Relaxed structures: SrFeO2Cl

One point defect at a time was put into SrFeO2Cl: O vacancy (3-fold site); Fe vacancy; H interstitial. The perfect cell has 30 atoms. Its lattice was held, and the atoms relaxed.

SrFeO2Cl (C2/m), spin-polarized, not the ground state, relaxed in r2SCAN:
{"group": "C2/m", "cell": {"a": 10.078, "b": 3.936, "c": 9.358, "beta": 103.16}, "sites": [["Cl", "4i", 0.1654, 0, 0.6228], ["Fe", "4i", 0.1396, 0.5, 0.002], ["O", "4i", 0.0195, 0.5, 0.1486], ["O", "4i", 0.1864, 0, 0.0547], ["Sr", "4i", 0.1044, 0, 0.29]]}

SrFeO2Cl (C2/m), spin-polarized, not the ground state, relaxed in PBEsol:
{"group": "C2/m", "cell": {"a": 9.751, "b": 3.881, "c": 9.355, "beta": 102.86}, "sites": [["Cl", "4i", 0.1648, 0, 0.6186], ["Fe", "4i", 0.1428, 0.5, 0.0142], ["O", "4i", 0.0218, 0.5, 0.1474], ["O", "4i", 0.1806, 0, 0.0425], ["Sr", "4i", 0.1031, 0, 0.2882]]}

A neutral O vacancy (3-fold site) in SrFeO2Cl (C2/m), 30-atom cell, spin-polarized, not the ground state, relaxed in r2SCAN:
29
Lattice="5.0391 -5.9045 -0.0127 -5.0391 -5.9045 0.0127 2.1081 0 -9.118" pbc="T T T"
Fe 3.522 -5.905 -9.095
O 3.914 -7.822 -8.587
O 3.914 -3.987 -8.587
O 2.097 -9.925 -7.79
O 2.097 -1.884 -7.79
O 1.97 -5.905 -7.739
Sr 2.534 -7.881 -6.498
Sr 2.534 -3.928 -6.498
Sr -2.536 -5.905 -6.369
Cl -0.367 -7.849 -5.67
Cl 4.674 -5.905 -5.669
Cl -0.367 -3.96 -5.67
Cl 2.436 -7.898 -3.459
Cl 2.436 -3.911 -3.459
Cl -2.613 -5.905 -3.4
Sr 4.557 -5.905 -2.658
Sr -0.466 -7.861 -2.633
Sr -0.466 -3.948 -2.633
O 0.083 -9.822 -1.371
O 0.149 -5.905 -1.378
O 0.083 -1.987 -1.371
O 3.296 -5.905 -0.519
O -1.798 -7.771 -0.425
O -1.798 -4.038 -0.425
Fe -1.364 -9.897 -0.007
Fe 1.415 -9.693 -0.029
Fe -1.371 -5.905 -0.035
Fe 1.415 -2.116 -0.029
Fe -1.364 -1.912 -0.007

A neutral O vacancy (3-fold site) in SrFeO2Cl (C2/m), 30-atom cell, spin-polarized, not the ground state, relaxed in PBEsol:
29
Lattice="4.8757 -5.8215 -0.0176 -4.8757 -5.8215 0.0176 2.0487 0 -9.128" pbc="T T T"
Fe 3.428 -9.593 -9.108
Fe 3.428 -2.051 -9.108
Fe 3.391 -5.822 -8.993
O 3.685 -7.694 -8.69
O 3.685 -3.949 -8.69
O 2.052 -9.832 -7.781
O 1.933 -5.822 -7.775
O 2.052 -1.811 -7.781
Sr 2.447 -7.79 -6.531
Sr 2.447 -3.854 -6.531
Sr -2.423 -5.822 -6.312
Cl 4.508 -5.822 -5.673
Cl -0.337 -7.762 -5.638
Cl -0.337 -3.881 -5.638
Cl 2.376 -7.813 -3.525
Cl 2.376 -3.83 -3.525
Cl -2.507 -5.822 -3.398
Sr 4.388 -5.822 -2.686
Sr -0.413 -7.769 -2.608
Sr -0.413 -3.874 -2.608
O 0.128 -9.727 -1.382
O 0.135 -5.822 -1.39
O 0.128 -1.916 -1.382
O 3.067 -5.822 -0.574
O -1.681 -7.641 -0.339
O -1.681 -4.002 -0.339
Fe -1.31 -5.822 -0.121
Fe -1.328 -9.766 -0.027
Fe -1.328 -1.877 -0.027

A neutral Fe vacancy in SrFeO2Cl (C2/m), 30-atom cell, spin-polarized, not the ground state, relaxed in r2SCAN:
29
Lattice="5.0391 -5.9045 -0.0127 -5.0391 -5.9045 0.0127 2.1081 0 -9.118" pbc="T T T"
Fe 3.528 -10.002 -9.075
Fe 3.528 -1.807 -9.075
Fe 3.468 -5.905 -9.013
O -1.286 -5.905 -8.673
O 4.019 -7.764 -8.512
O 4.019 -4.045 -8.512
O 2.208 -5.905 -7.86
O 2.009 -9.826 -7.813
O 2.009 -1.983 -7.813
Sr 2.51 -7.864 -6.494
Sr 2.51 -3.945 -6.494
Sr -2.529 -5.905 -6.445
Cl -0.39 -7.847 -5.657
Cl 4.692 -5.905 -5.651
Cl -0.39 -3.962 -5.657
Cl 2.461 -7.927 -3.491
Cl 2.461 -3.882 -3.491
Cl -2.61 -5.905 -3.365
Sr 4.52 -5.905 -2.722
Sr -0.441 -7.796 -2.525
Sr -0.441 -4.013 -2.525
O 0.511 -5.905 -1.439
O 0.029 -9.885 -1.291
O 0.029 -1.924 -1.291
O -1.874 -8.195 -0.549
O 3.254 -5.905 -0.478
O -1.874 -3.614 -0.549
Fe -1.449 -9.891 -0.093
Fe -1.449 -1.918 -0.093

A neutral Fe vacancy in SrFeO2Cl (C2/m), 30-atom cell, spin-polarized, not the ground state, relaxed in PBEsol:
29
Lattice="4.8757 -5.8215 -0.0176 -4.8757 -5.8215 0.0176 2.0487 0 -9.128" pbc="T T T"
Fe 3.451 -9.831 -9.012
Fe 3.311 -5.822 -9.011
Fe 3.451 -1.812 -9.012
O 3.753 -7.69 -8.686
O -1.254 -5.822 -8.745
O 3.753 -3.953 -8.686
O 1.977 -9.715 -7.816
O 2.099 -5.822 -7.812
O 1.977 -1.928 -7.816
Sr 2.442 -7.772 -6.501
Sr -2.406 -5.822 -6.463
Sr 2.442 -3.872 -6.501
Cl 4.542 -5.822 -5.655
Cl -0.355 -7.764 -5.628
Cl -0.355 -3.879 -5.628
Cl 2.388 -7.809 -3.508
Cl 2.388 -3.834 -3.508
Cl -2.487 -5.822 -3.43
Sr 4.409 -5.822 -2.697
Sr -0.43 -7.716 -2.511
Sr -0.43 -3.927 -2.511
O 0.513 -5.822 -1.428
O 0.051 -9.746 -1.306
O 0.051 -1.897 -1.306
O -1.769 -8.008 -0.475
O -1.769 -3.635 -0.475
O 3.155 -5.822 -0.398
Fe -1.401 -9.753 -0.136
Fe -1.401 -1.89 -0.136

A neutral H interstitial in SrFeO2Cl (C2/m), 30-atom cell, spin-polarized, not the ground state, relaxed in r2SCAN:
31
Lattice="5.0391 -5.9045 -0.0127 -5.0391 -5.9045 0.0127 2.1081 0 -9.118" pbc="T T T"
Fe 0.722 -9.851 -9.054
Fe 0.722 -5.894 -9.054
Fe 3.514 -9.853 -9.02
Fe 3.514 -5.893 -9.02
Fe 0.62 -1.968 -8.988
Fe 3.558 -1.968 -8.923
O 3.81 -7.873 -8.511
O -1.143 -5.878 -8.528
O 3.896 -3.963 -8.541
O 1.99 -9.86 -7.675
O 1.99 -5.885 -7.675
O 2.015 -1.968 -7.692
Sr 2.508 -7.873 -6.414
Sr -2.502 -5.913 -6.395
Sr 2.537 -3.928 -6.408
Cl -0.366 -7.873 -5.562
Cl 4.664 -5.902 -5.6
Cl -0.375 -3.939 -5.587
Cl 2.46 -7.873 -3.375
Cl -2.621 -5.969 -3.354
Cl 2.418 -3.872 -3.367
Sr 4.501 -5.844 -2.611
Sr -0.538 -3.997 -2.598
Sr -0.395 -7.873 -2.522
H 1.279 -1.968 -2.127
O 0.487 -1.968 -1.562
O 0.122 -9.86 -1.287
O 0.122 -5.886 -1.287
O 3.302 -5.968 -0.45
O -1.718 -7.873 -0.377
O -1.737 -3.873 -0.438

A neutral H interstitial in SrFeO2Cl (C2/m), 30-atom cell, spin-polarized, not the ground state, relaxed in PBEsol:
31
Lattice="4.8757 -5.8215 -0.0176 -4.8757 -5.8215 0.0176 2.0487 0 -9.128" pbc="T T T"
Fe 0.676 -1.941 -9.075
Fe 3.429 -9.684 -8.944
Fe 3.429 -5.84 -8.944
Fe 3.483 -1.941 -8.799
O 3.628 -7.762 -8.665
O -1.116 -5.885 -8.58
O 3.76 -3.818 -8.598
O 1.958 -9.735 -7.712
O 1.958 -5.789 -7.712
O 1.959 -1.941 -7.692
Sr 2.416 -7.762 -6.478
Sr -2.419 -5.811 -6.394
Sr 2.457 -3.892 -6.412
Cl 4.511 -5.827 -5.58
Cl -0.364 -3.876 -5.562
Cl -0.354 -7.762 -5.544
Cl 2.392 -7.762 -3.432
Cl -2.542 -5.913 -3.375
Cl 2.334 -3.79 -3.393
Sr 4.356 -5.758 -2.605
Sr -0.52 -3.944 -2.587
Sr -0.356 -7.762 -2.527
H 1.25 -1.941 -2.015
O 0.409 -1.941 -1.498
O 0.114 -9.712 -1.288
O 0.114 -5.812 -1.288
O 3.201 -5.814 -0.406
O -1.674 -3.889 -0.388
O -1.646 -7.762 -0.315
Fe -1.347 -9.713 -0.06
Fe -1.347 -5.811 -0.06
